Relaxed surfaces of Hg3Hf2Ta13 (Cmm2)

Miller indices refer to the conventional cell with roughly a = 14.1 Å, b = 4.7 Å, c = 20.6 Å. A slab's termination, or an adsorbate's site, needn't be the most stable one. Unless it was free, the lattice is the bulk crystal's, which may come from another functional.

A (001) slab (4 Hf, 6 Hg and 26 Ta atoms), relaxed in RPBE with the first 24 atoms held:
36
Lattice="4.7437 0 0 2.3718 7.115 0 0 0 34.0249" pbc="T T F"
Ta 2.372 0 11.093
Ta 4.744 2.38 11.081
Ta 2.372 4.735 11.081
Ta 0 0 12.72
Ta 2.372 2.373 12.706
Ta 4.744 4.742 12.706
Ta 2.372 0 14.412
Ta 4.744 2.376 14.423
Ta 2.372 4.739 14.423
Ta 0 0 16.079
Ta 2.372 2.371 16.07
Ta 4.744 4.744 16.07
Ta 2.372 0 17.713
Ta 4.744 2.373 17.714
Ta 2.372 4.742 17.714
Ta 0 0 19.385
Ta 2.372 2.372 19.393
Ta 4.744 4.743 19.393
Ta 2.372 0 21.069
Ta 4.744 2.372 21.068
Ta 2.372 4.743 21.068
Ta 0 0 22.671
Ta 2.372 2.373 22.674
Ta 4.744 4.742 22.674
Hg 2.372 0 7.402
Hg 4.744 2.445 7.514
Hg 2.372 4.67 7.514
Hf 0 0 9.316
Ta 2.372 2.353 9.544
Ta 4.744 4.762 9.544
Hf 2.372 0 24.482
Hf 4.744 2.372 24.488
Hf 2.372 4.743 24.488
Hg 0 0 26.528
Hg 2.372 2.37 26.53
Hg 4.744 4.745 26.53

A (001) slab with H added as an adsorbate (1 H, 8 Hf, 12 Hg and 52 Ta atoms), relaxed in RPBE with the first 60 atoms held:
73
Lattice="2.3718 7.115 0 -9.4873 0 0 0 0 34.0249" pbc="T T F"
Hg -4.744 0 6.247
Hg 0 0 6.247
Hg -7.116 2.37 6.245
Hg -2.372 2.37 6.245
Hg -4.744 4.745 6.245
Hg 0 4.745 6.245
Hf -7.116 0 8.293
Hf -2.372 0 8.293
Hf -4.744 2.372 8.287
Hf 0 2.372 8.287
Hf -7.116 4.743 8.287
Hf -2.372 4.743 8.287
Ta -4.744 0 10.104
Ta 0 0 10.104
Ta -7.116 2.373 10.101
Ta -2.372 2.373 10.101
Ta -4.744 4.742 10.101
Ta 0 4.742 10.101
Ta -7.116 0 11.706
Ta -2.372 0 11.706
Ta -4.744 2.372 11.707
Ta 0 2.372 11.707
Ta -7.116 4.743 11.707
Ta -2.372 4.743 11.707
Ta -4.744 0 13.389
Ta 0 0 13.389
Ta -7.116 2.372 13.382
Ta -2.372 2.372 13.382
Ta -4.744 4.743 13.382
Ta 0 4.743 13.382
Ta -7.116 0 15.062
Ta -2.372 0 15.062
Ta -4.744 2.373 15.061
Ta 0 2.373 15.061
Ta -7.116 4.742 15.061
Ta -2.372 4.742 15.061
Ta -4.744 0 16.696
Ta 0 0 16.696
Ta -7.116 2.371 16.705
Ta -2.372 2.371 16.705
Ta -4.744 4.744 16.705
Ta 0 4.744 16.705
Ta -7.116 0 18.363
Ta -2.372 0 18.363
Ta -4.744 2.376 18.352
Ta 0 2.376 18.352
Ta -7.116 4.739 18.352
Ta -2.372 4.739 18.352
Ta -4.744 0 20.055
Ta 0 0 20.055
Ta -7.116 2.373 20.069
Ta -2.372 2.373 20.069
Ta -4.744 4.742 20.069
Ta 0 4.742 20.069
Ta -7.116 0 21.682
Ta -2.372 0 21.682
Ta -4.744 2.38 21.694
Ta 0 2.38 21.694
Ta -7.116 4.735 21.694
Ta -2.372 4.735 21.694
Ta -7.113 2.357 23.219
Ta -4.731 4.754 23.216
Ta 0.001 4.753 23.237
Ta -2.304 2.272 23.32
Hf -0.134 0.122 23.545
Hf -2.321 7.077 23.461
H -1.331 1.298 24.649
Hg -4.739 2.396 25.224
Hg -2.511 4.558 25.263
Hg -6.908 4.791 25.258
Hg -4.727 7.111 25.292
Hg 0.389 2.647 25.483
Hg -0.205 6.579 25.682

A (001) slab with H added as an adsorbate (1 H, 8 Hf, 12 Hg and 52 Ta atoms), relaxed in RPBE with the first 60 atoms held:
73
Lattice="2.3718 7.115 0 -9.4873 0 0 0 0 34.0249" pbc="T T F"
Hg -7.116 0 6.152
Hg -2.372 0 6.152
Hg -4.744 2.445 6.264
Hg 0 2.445 6.264
Hg -7.116 4.67 6.264
Hg -2.372 4.67 6.264
Hf -4.744 0 8.066
Hf 0 0 8.066
Ta -7.116 2.353 8.294
Ta -2.372 2.353 8.294
Ta -4.744 4.762 8.294
Ta 0 4.762 8.294
Ta -7.116 0 9.843
Ta -2.372 0 9.843
Ta -4.744 2.38 9.831
Ta 0 2.38 9.831
Ta -7.116 4.735 9.831
Ta -2.372 4.735 9.831
Ta -4.744 0 11.47
Ta 0 0 11.47
Ta -7.116 2.373 11.456
Ta -2.372 2.373 11.456
Ta -4.744 4.742 11.456
Ta 0 4.742 11.456
Ta -7.116 0 13.162
Ta -2.372 0 13.162
Ta -4.744 2.376 13.173
Ta 0 2.376 13.173
Ta -7.116 4.739 13.173
Ta -2.372 4.739 13.173
Ta -4.744 0 14.829
Ta 0 0 14.829
Ta -7.116 2.371 14.82
Ta -2.372 2.371 14.82
Ta -4.744 4.744 14.82
Ta 0 4.744 14.82
Ta -7.116 0 16.463
Ta -2.372 0 16.463
Ta -4.744 2.373 16.464
Ta 0 2.373 16.464
Ta -7.116 4.742 16.464
Ta -2.372 4.742 16.464
Ta -4.744 0 18.135
Ta 0 0 18.135
Ta -7.116 2.372 18.143
Ta -2.372 2.372 18.143
Ta -4.744 4.743 18.143
Ta 0 4.743 18.143
Ta -7.116 0 19.819
Ta -2.372 0 19.819
Ta -4.744 2.372 19.818
Ta 0 2.372 19.818
Ta -7.116 4.743 19.818
Ta -2.372 4.743 19.818
Ta -4.744 0 21.421
Ta 0 0 21.421
Ta -7.116 2.373 21.424
Ta -2.372 2.373 21.424
Ta -4.744 4.742 21.424
Ta 0 4.742 21.424
Hf -7.116 0 23.224
Hf -2.372 0 23.22
Hf -4.738 2.36 23.222
Hf -7.121 4.754 23.222
Hf -0.076 2.446 23.297
Hf -2.296 4.669 23.297
H -1.186 3.557 24.558
Hg -7.089 2.385 25.247
Hg -4.771 4.73 25.247
Hg -9.354 0.136 25.289
Hg -2.506 6.978 25.289
Hg -2.701 2.073 25.52
Hg 0.329 5.041 25.52

A (001) slab with H added as an adsorbate (1 H, 8 Hf, 12 Hg and 52 Ta atoms), relaxed in RPBE with the first 60 atoms held:
73
Lattice="2.3718 7.115 0 -9.4873 0 0 0 0 34.0249" pbc="T T F"
Hg -4.744 0 6.247
Hg 0 0 6.247
Hg -7.116 2.37 6.245
Hg -2.372 2.37 6.245
Hg -4.744 4.745 6.245
Hg 0 4.745 6.245
Hf -7.116 0 8.293
Hf -2.372 0 8.293
Hf -4.744 2.372 8.287
Hf 0 2.372 8.287
Hf -7.116 4.743 8.287
Hf -2.372 4.743 8.287
Ta -4.744 0 10.104
Ta 0 0 10.104
Ta -7.116 2.373 10.101
Ta -2.372 2.373 10.101
Ta -4.744 4.742 10.101
Ta 0 4.742 10.101
Ta -7.116 0 11.706
Ta -2.372 0 11.706
Ta -4.744 2.372 11.707
Ta 0 2.372 11.707
Ta -7.116 4.743 11.707
Ta -2.372 4.743 11.707
Ta -4.744 0 13.389
Ta 0 0 13.389
Ta -7.116 2.372 13.382
Ta -2.372 2.372 13.382
Ta -4.744 4.743 13.382
Ta 0 4.743 13.382
Ta -7.116 0 15.062
Ta -2.372 0 15.062
Ta -4.744 2.373 15.061
Ta 0 2.373 15.061
Ta -7.116 4.742 15.061
Ta -2.372 4.742 15.061
Ta -4.744 0 16.696
Ta 0 0 16.696
Ta -7.116 2.371 16.705
Ta -2.372 2.371 16.705
Ta -4.744 4.744 16.705
Ta 0 4.744 16.705
Ta -7.116 0 18.363
Ta -2.372 0 18.363
Ta -4.744 2.376 18.352
Ta 0 2.376 18.352
Ta -7.116 4.739 18.352
Ta -2.372 4.739 18.352
Ta -4.744 0 20.055
Ta 0 0 20.055
Ta -7.116 2.373 20.069
Ta -2.372 2.373 20.069
Ta -4.744 4.742 20.069
Ta 0 4.742 20.069
Ta -7.116 0 21.682
Ta -2.372 0 21.682
Ta -4.744 2.38 21.694
Ta 0 2.38 21.694
Ta -7.116 4.735 21.694
Ta -2.372 4.735 21.694
Ta -7.103 2.358 23.209
Ta -2.387 2.371 23.228
Ta -4.729 4.743 23.228
Ta -0.012 4.757 23.209
Hf -4.744 0 23.468
Hf 0 0 23.546
Hg -0.03 2.553 25.233
Hg -7.086 4.562 25.233
Hg -4.716 2.453 25.272
Hg -2.4 4.662 25.272
Hg -7.02 0.013 25.356
Hg -0.095 7.102 25.356
H 0 0 25.624

A (001) slab with OH added as an adsorbate (1 H, 8 Hf, 12 Hg, 1 O and 52 Ta atoms), relaxed in RPBE with the first 60 atoms held:
74
Lattice="2.3718 7.115 0 -9.4873 0 0 0 0 34.0249" pbc="T T F"
Hg -4.744 0 6.247
Hg 0 0 6.247
Hg -7.116 2.37 6.245
Hg -2.372 2.37 6.245
Hg -4.744 4.745 6.245
Hg 0 4.745 6.245
Hf -7.116 0 8.293
Hf -2.372 0 8.293
Hf -4.744 2.372 8.287
Hf 0 2.372 8.287
Hf -7.116 4.743 8.287
Hf -2.372 4.743 8.287
Ta -4.744 0 10.104
Ta 0 0 10.104
Ta -7.116 2.373 10.101
Ta -2.372 2.373 10.101
Ta -4.744 4.742 10.101
Ta 0 4.742 10.101
Ta -7.116 0 11.706
Ta -2.372 0 11.706
Ta -4.744 2.372 11.707
Ta 0 2.372 11.707
Ta -7.116 4.743 11.707
Ta -2.372 4.743 11.707
Ta -4.744 0 13.389
Ta 0 0 13.389
Ta -7.116 2.372 13.382
Ta -2.372 2.372 13.382
Ta -4.744 4.743 13.382
Ta 0 4.743 13.382
Ta -7.116 0 15.062
Ta -2.372 0 15.062
Ta -4.744 2.373 15.061
Ta 0 2.373 15.061
Ta -7.116 4.742 15.061
Ta -2.372 4.742 15.061
Ta -4.744 0 16.696
Ta 0 0 16.696
Ta -7.116 2.371 16.705
Ta -2.372 2.371 16.705
Ta -4.744 4.744 16.705
Ta 0 4.744 16.705
Ta -7.116 0 18.363
Ta -2.372 0 18.363
Ta -4.744 2.376 18.352
Ta 0 2.376 18.352
Ta -7.116 4.739 18.352
Ta -2.372 4.739 18.352
Ta -4.744 0 20.055
Ta 0 0 20.055
Ta -7.116 2.373 20.069
Ta -2.372 2.373 20.069
Ta -4.744 4.742 20.069
Ta 0 4.742 20.069
Ta -7.116 0 21.682
Ta -2.372 0 21.682
Ta -4.744 2.38 21.694
Ta 0 2.38 21.694
Ta -7.116 4.735 21.694
Ta -2.372 4.735 21.694
Ta -7.13 2.37 23.179
Ta -2.43 2.403 23.237
Ta 0.017 4.754 23.181
Hf -4.768 0.047 23.44
Ta -4.771 4.803 23.361
Hf -6.974 6.94 23.609
O -5.846 5.725 24.986
Hg -0.215 2.415 25.17
Hg -2.311 4.759 25.252
Hg 0.033 6.951 25.336
Hg -4.276 2.338 25.507
H -5.283 6.145 25.66
Hg -7.036 2.263 26.371
Hg 1.295 5.339 28.771

A (001) slab with OH added as an adsorbate (1 H, 8 Hf, 12 Hg, 1 O and 52 Ta atoms), relaxed in RPBE with the first 60 atoms held:
74
Lattice="2.3718 7.115 0 -9.4873 0 0 0 0 34.0249" pbc="T T F"
Hg -7.116 0 6.152
Hg -2.372 0 6.152
Hg -4.744 2.445 6.264
Hg 0 2.445 6.264
Hg -7.116 4.67 6.264
Hg -2.372 4.67 6.264
Hf -4.744 0 8.066
Hf 0 0 8.066
Ta -7.116 2.353 8.294
Ta -2.372 2.353 8.294
Ta -4.744 4.762 8.294
Ta 0 4.762 8.294
Ta -7.116 0 9.843
Ta -2.372 0 9.843
Ta -4.744 2.38 9.831
Ta 0 2.38 9.831
Ta -7.116 4.735 9.831
Ta -2.372 4.735 9.831
Ta -4.744 0 11.47
Ta 0 0 11.47
Ta -7.116 2.373 11.456
Ta -2.372 2.373 11.456
Ta -4.744 4.742 11.456
Ta 0 4.742 11.456
Ta -7.116 0 13.162
Ta -2.372 0 13.162
Ta -4.744 2.376 13.173
Ta 0 2.376 13.173
Ta -7.116 4.739 13.173
Ta -2.372 4.739 13.173
Ta -4.744 0 14.829
Ta 0 0 14.829
Ta -7.116 2.371 14.82
Ta -2.372 2.371 14.82
Ta -4.744 4.744 14.82
Ta 0 4.744 14.82
Ta -7.116 0 16.463
Ta -2.372 0 16.463
Ta -4.744 2.373 16.464
Ta 0 2.373 16.464
Ta -7.116 4.742 16.464
Ta -2.372 4.742 16.464
Ta -4.744 0 18.135
Ta 0 0 18.135
Ta -7.116 2.372 18.143
Ta -2.372 2.372 18.143
Ta -4.744 4.743 18.143
Ta 0 4.743 18.143
Ta -7.116 0 19.819
Ta -2.372 0 19.819
Ta -4.744 2.372 19.818
Ta 0 2.372 19.818
Ta -7.116 4.743 19.818
Ta -2.372 4.743 19.818
Ta -4.744 0 21.421
Ta 0 0 21.421
Ta -7.116 2.373 21.424
Ta -2.372 2.373 21.424
Ta -4.744 4.742 21.424
Ta 0 4.742 21.424
Hf -0.011 2.372 23.22
Hf -2.396 4.741 23.161
Hf -7.089 4.762 23.227
Hf -4.759 7.11 23.16
Hf -2.438 0.069 23.303
Hf -4.678 2.303 23.315
O -3.631 1.099 24.818
Hg -9.456 0.067 25.326
Hg -4.654 4.871 25.293
Hg -7.251 2.643 25.416
H -3.127 1.594 25.489
Hg -1.106 3.804 25.759
Hg 0.517 5.792 27.796
Hg -6.433 1.581 28.349

A (001) slab with OH added as an adsorbate (1 H, 8 Hf, 12 Hg, 1 O and 52 Ta atoms), relaxed in RPBE with the first 60 atoms held:
74
Lattice="2.3718 7.115 0 -9.4873 0 0 0 0 34.0249" pbc="T T F"
Hg -4.744 0 6.247
Hg 0 0 6.247
Hg -7.116 2.37 6.245
Hg -2.372 2.37 6.245
Hg -4.744 4.745 6.245
Hg 0 4.745 6.245
Hf -7.116 0 8.293
Hf -2.372 0 8.293
Hf -4.744 2.372 8.287
Hf 0 2.372 8.287
Hf -7.116 4.743 8.287
Hf -2.372 4.743 8.287
Ta -4.744 0 10.104
Ta 0 0 10.104
Ta -7.116 2.373 10.101
Ta -2.372 2.373 10.101
Ta -4.744 4.742 10.101
Ta 0 4.742 10.101
Ta -7.116 0 11.706
Ta -2.372 0 11.706
Ta -4.744 2.372 11.707
Ta 0 2.372 11.707
Ta -7.116 4.743 11.707
Ta -2.372 4.743 11.707
Ta -4.744 0 13.389
Ta 0 0 13.389
Ta -7.116 2.372 13.382
Ta -2.372 2.372 13.382
Ta -4.744 4.743 13.382
Ta 0 4.743 13.382
Ta -7.116 0 15.062
Ta -2.372 0 15.062
Ta -4.744 2.373 15.061
Ta 0 2.373 15.061
Ta -7.116 4.742 15.061
Ta -2.372 4.742 15.061
Ta -4.744 0 16.696
Ta 0 0 16.696
Ta -7.116 2.371 16.705
Ta -2.372 2.371 16.705
Ta -4.744 4.744 16.705
Ta 0 4.744 16.705
Ta -7.116 0 18.363
Ta -2.372 0 18.363
Ta -4.744 2.376 18.352
Ta 0 2.376 18.352
Ta -7.116 4.739 18.352
Ta -2.372 4.739 18.352
Ta -4.744 0 20.055
Ta 0 0 20.055
Ta -7.116 2.373 20.069
Ta -2.372 2.373 20.069
Ta -4.744 4.742 20.069
Ta 0 4.742 20.069
Ta -7.116 0 21.682
Ta -2.372 0 21.682
Ta -4.744 2.38 21.694
Ta 0 2.38 21.694
Ta -7.116 4.735 21.694
Ta -2.372 4.735 21.694
Ta -7.111 2.345 23.202
Ta -2.368 2.345 23.181
Ta -0.002 4.756 23.188
Ta -4.758 4.812 23.269
Hf -2.364 7.099 23.392
Hf 2.359 7.113 23.624
Hg -4.615 2.352 25.212
Hg -2.466 4.496 25.212
Hg 0.079 2.883 25.339
Hg -6.817 4.4 25.357
Hg -4.418 7.048 25.449
Hg -0.528 6.856 25.602
O -0.363 0.334 25.687
H -7.057 7.066 26.473

A (001) slab (8 Hf, 12 Hg and 52 Ta atoms), relaxed in RPBE with the first 60 atoms held:
72
Lattice="2.3718 7.115 0 -9.4873 0 0 0 0 34.0249" pbc="T T F"
Hg -4.744 0 6.247
Hg 0 0 6.247
Hg -7.116 2.37 6.245
Hg -2.372 2.37 6.245
Hg -4.744 4.745 6.245
Hg 0 4.745 6.245
Hf -7.116 0 8.293
Hf -2.372 0 8.293
Hf -4.744 2.372 8.287
Hf 0 2.372 8.287
Hf -7.116 4.743 8.287
Hf -2.372 4.743 8.287
Ta -4.744 0 10.104
Ta 0 0 10.104
Ta -7.116 2.373 10.101
Ta -2.372 2.373 10.101
Ta -4.744 4.742 10.101
Ta 0 4.742 10.101
Ta -7.116 0 11.706
Ta -2.372 0 11.706
Ta -4.744 2.372 11.707
Ta 0 2.372 11.707
Ta -7.116 4.743 11.707
Ta -2.372 4.743 11.707
Ta -4.744 0 13.389
Ta 0 0 13.389
Ta -7.116 2.372 13.382
Ta -2.372 2.372 13.382
Ta -4.744 4.743 13.382
Ta 0 4.743 13.382
Ta -7.116 0 15.062
Ta -2.372 0 15.062
Ta -4.744 2.373 15.061
Ta 0 2.373 15.061
Ta -7.116 4.742 15.061
Ta -2.372 4.742 15.061
Ta -4.744 0 16.696
Ta 0 0 16.696
Ta -7.116 2.371 16.705
Ta -2.372 2.371 16.705
Ta -4.744 4.744 16.705
Ta 0 4.744 16.705
Ta -7.116 0 18.363
Ta -2.372 0 18.363
Ta -4.744 2.376 18.352
Ta 0 2.376 18.352
Ta -7.116 4.739 18.352
Ta -2.372 4.739 18.352
Ta -4.744 0 20.055
Ta 0 0 20.055
Ta -7.116 2.373 20.069
Ta -2.372 2.373 20.069
Ta -4.744 4.742 20.069
Ta 0 4.742 20.069
Ta -7.116 0 21.682
Ta -2.372 0 21.682
Ta -4.744 2.38 21.694
Ta 0 2.38 21.694
Ta -7.116 4.735 21.694
Ta -2.372 4.735 21.694
Ta -7.115 2.343 23.238
Ta -2.371 2.341 23.238
Ta -4.744 4.772 23.237
Ta 0 4.771 23.238
Hf -0.001 0.001 23.466
Hf -2.371 7.114 23.465
Hg -4.742 2.448 25.26
Hg 0 2.451 25.263
Hg -7.111 4.664 25.263
Hg -2.376 4.662 25.26
Hg -7.115 0.002 25.382
Hg -0.002 7.106 25.387
